Relaxed structures: R-3m PtCoO2(0001) on P42/mnm SnO2(101)

4 cells of PtCoO2(0001) on 1 of SnO2(101), with [10-10] along [010]; the film is strained by +1.8% and −2.5% in the plane and +0.4% along its normal. The learned potential PET-MAD placed the film on the substrate, for up to three pairs of terminations. DFT then relaxed up to 6 Å on each side of the interface, with the rest of the substrate held and the rest of the film rigid, and the same atoms of each slab alone.

The strained slab of R-3m PtCoO2(0001) alone (8 Co, 16 O and 8 Pt atoms), relaxed in r2SCAN+rVV10:
32
Lattice="4.7519 0 0 0 5.7317 0 0 0 23.04" pbc="T T F"
Pt 3.607 1.418 6.604
Pt 1.232 2.851 6.604
Pt 3.607 4.284 6.604
Pt 1.231 5.717 6.604
O 3.573 1.417 8.653
O 1.197 2.85 8.653
O 3.573 4.283 8.652
O 1.197 5.716 8.653
Co 0.425 1.417 9.621
Co 2.801 2.85 9.621
Co 0.425 4.283 9.621
Co 2.801 5.716 9.621
O 2.03 1.417 10.6
O 4.407 2.85 10.6
O 2.03 4.283 10.6
O 4.407 5.716 10.6
Pt 2.024 1.422 12.606
Pt 4.4 2.855 12.606
Pt 2.024 4.288 12.606
Pt 4.4 5.721 12.606
O 2.024 1.429 14.578
O 4.4 2.861 14.578
O 2.024 4.294 14.578
O 4.4 5.727 14.578
Co 3.629 1.428 15.582
Co 1.253 2.861 15.582
Co 3.629 4.294 15.582
Co 1.253 5.727 15.582
O 0.475 1.429 16.458
O 2.851 2.861 16.458
O 0.475 4.294 16.458
O 2.851 5.727 16.458
